Relaxed structures from a DFT study of these cases:
- bulk wurtzite AlN; stress-free
- bulk fluorite-type NiSi2; stress-free
- a shorted capacitor of wurtzite AlN (0001) between Ni-ended NiSi2(001) electrodes; 8 cation planes thick, fluorite-type NiSi2 strained to fit the film, abrupt single-domain model

They can include metastable forms, forms that only their symmetry keeps from distorting, and reference structures, such as a clean host or a free molecule. Many lattices were held, and may come from another functional. Learned potentials proposed many of the starting structures, and made any amorphous part.

A periodic stack of film and electrode (72 Al, 72 N, 20 Ni and 30 Si atoms), relaxed in r2SCAN+rVV10 with its third lattice vector free:
194
Lattice="0 5.3705 0 -13.953 2.6853 0 -4.4993 1.8022 29.0509" pbc="T T T"
Al -10.76 2.665 0.017
Al -4.554 2.685 0.007
Al -2.974 5.337 0.035
Al -13.915 2.694 0.08
Al -6.155 5.385 0.081
N -10.794 2.687 1.916
N -7.679 2.689 1.88
N -4.589 2.671 1.905
N -1.481 2.69 1.884
N -12.346 5.362 1.886
N -9.237 5.382 1.862
N -6.124 5.36 1.946
N -3.03 5.367 1.936
N -13.876 8.044 1.949
Al -9.232 3.594 2.446
Al -1.481 0.903 2.488
Al -12.328 3.582 2.501
Al -6.139 3.563 2.496
Al -3.031 3.572 2.484
Al -13.888 6.25 2.497
Al -10.783 6.259 2.461
Al -7.699 6.27 2.466
Al -4.576 6.26 2.509
N -1.482 0.896 4.392
N -12.334 3.583 4.395
N -9.232 3.582 4.364
N -6.134 3.573 4.392
N -3.034 3.573 4.39
N -13.886 6.258 4.395
N -10.788 6.261 4.372
N -7.688 6.265 4.375
N -4.584 6.264 4.402
Al -10.779 2.682 4.948
Al -9.237 5.367 4.95
Al -7.691 2.682 4.957
Al -4.585 2.682 4.974
Al -1.484 2.682 4.974
Al -12.331 5.371 4.97
Al -6.141 5.368 4.959
Al -3.032 5.366 4.966
Al -13.884 8.053 4.965
N -10.782 2.682 6.856
N -7.687 2.682 6.861
N -4.585 2.684 6.872
N -1.483 2.684 6.873
N -12.333 5.37 6.87
N -9.236 5.367 6.857
N -6.138 5.367 6.864
N -3.033 5.368 6.868
N -13.885 8.053 6.869
Al -1.483 0.893 7.443
Al -12.331 3.578 7.44
Al -9.236 3.579 7.438
Al -6.139 3.577 7.443
Al -3.034 3.578 7.446
Al -13.884 6.263 7.446
Al -10.782 6.264 7.441
Al -7.688 6.263 7.44
Al -4.587 6.262 7.44
N -1.483 0.894 9.344
N -12.332 3.578 9.345
N -9.236 3.58 9.344
N -6.139 3.577 9.347
N -3.035 3.578 9.346
N -13.883 6.262 9.35
N -10.782 6.264 9.346
N -7.688 6.265 9.346
N -4.587 6.264 9.343
Al -10.783 2.682 9.926
Al -7.69 2.683 9.928
Al -4.586 2.684 9.923
Al -15.437 5.37 9.922
Al -12.33 5.368 9.925
Al -9.235 5.367 9.928
Al -6.137 5.369 9.921
Al -3.035 5.37 9.917
Al -13.884 8.055 9.918
N -10.783 2.68 11.83
N -7.692 2.683 11.836
N -4.585 2.686 11.828
N -15.437 5.372 11.825
N -12.325 5.369 11.833
N -9.232 5.365 11.833
N -6.134 5.371 11.822
N -3.035 5.372 11.814
N -13.886 8.056 11.818
Al -15.44 3.577 12.392
Al -12.336 3.573 12.4
Al -9.242 3.579 12.421
Al -6.137 3.582 12.401
Al -3.034 3.589 12.4
Al -13.882 6.267 12.392
Al -10.773 6.265 12.417
Al -7.681 6.26 12.409
Al -4.582 6.263 12.397
N -15.443 3.576 14.29
N -12.343 3.567 14.3
N -9.254 3.582 14.334
N -6.141 3.582 14.3
N -3.033 3.6 14.306
N -13.877 6.264 14.289
N -10.76 6.268 14.33
N -7.673 6.258 14.311
N -4.579 6.263 14.295
Al -15.431 5.367 14.849
Al -10.808 2.686 14.915
Al -7.69 2.681 14.874
Al -4.586 2.683 14.857
Al -12.326 5.362 14.854
Al -9.207 5.371 14.918
Al -6.118 5.368 14.894
Al -3.035 5.391 14.905
Al -13.901 8.051 14.879
N -4.576 2.698 16.742
N -15.437 5.38 16.734
N -12.309 5.366 16.732
N -10.835 2.692 16.846
N -7.704 2.691 16.76
N -6.097 5.368 16.797
N -3.037 5.423 16.837
N -13.926 8.047 16.78
N -9.18 5.376 16.852
Al -3.028 3.574 17.281
Al -9.241 3.537 17.394
Al -12.467 3.644 17.429
Al -6.14 3.588 17.39
Al -10.781 6.216 17.364
Al -13.859 6.267 17.358
Al -15.399 3.637 17.457
Al -7.555 6.334 17.452
Al -4.627 6.331 17.466
Ni -3.075 5.15 19.02
Ni -11.189 7.808 19.036
Ni -8.82 5.166 19.073
Ni -14.152 5.048 19.33
Ni -5.924 2.372 19.386
Si -12.712 6.515 20.128
Si -12.653 3.695 20.183
Si -15.676 3.754 20.23
Si -7.348 3.849 20.226
Si -4.441 3.814 20.2
Si -15.649 6.479 20.169
Si -9.999 3.786 20.316
Si -7.401 6.403 20.284
Si -4.399 6.44 20.288
Si -10.044 6.477 20.377
Ni -14.182 7.81 21.485
Ni -11.435 5.121 21.595
Ni -5.886 5.148 21.577
Ni -17.004 5.172 21.579
Ni -8.656 2.458 21.664
Si -15.537 6.449 22.84
Si -12.835 6.451 22.849
Si -15.595 3.804 22.874
Si -12.859 3.761 22.87
Si -10.096 3.777 22.937
Si -7.24 3.787 22.927
Si -4.455 3.821 22.877
Si -10.03 6.472 23.032
Si -4.458 6.502 22.974
Si -7.25 6.474 23.055
Ni -14.155 5.101 24.145
Ni -16.936 7.798 24.073
Ni -5.835 2.526 24.175
Ni -8.65 5.046 24.18
Ni -11.565 7.812 24.154
Si -10.15 3.845 25.403
Si -4.307 3.772 25.421
Si -15.552 6.531 25.353
Si -7.373 3.607 25.546
Si -12.563 6.205 25.474
Si -13.456 8.746 25.57
Ni -15.63 8.438 26.477
Ni -5.627 2.412 26.629
Ni -14.213 5.226 26.616
Ni -8.099 5.579 26.565
Ni -11.579 7.874 26.608
Si -4.418 5.783 26.686
Si -16.832 4.991 26.771
Si -10.453 5.718 26.755
Si -9.043 7.652 26.798
N -9.049 2.672 28.532
N -16.856 5.372 28.507
N -13.761 5.382 28.506
N -10.638 5.382 28.491
N -7.553 5.39 28.492
N -4.436 5.392 28.455
N -15.307 8.087 28.467
N -12.136 8.06 28.499
N -5.963 2.678 28.552
Al -13.737 7.187 28.947
Al -12.227 4.472 29.004
Al -6.017 4.469 28.993
Al -16.814 7.186 29.03
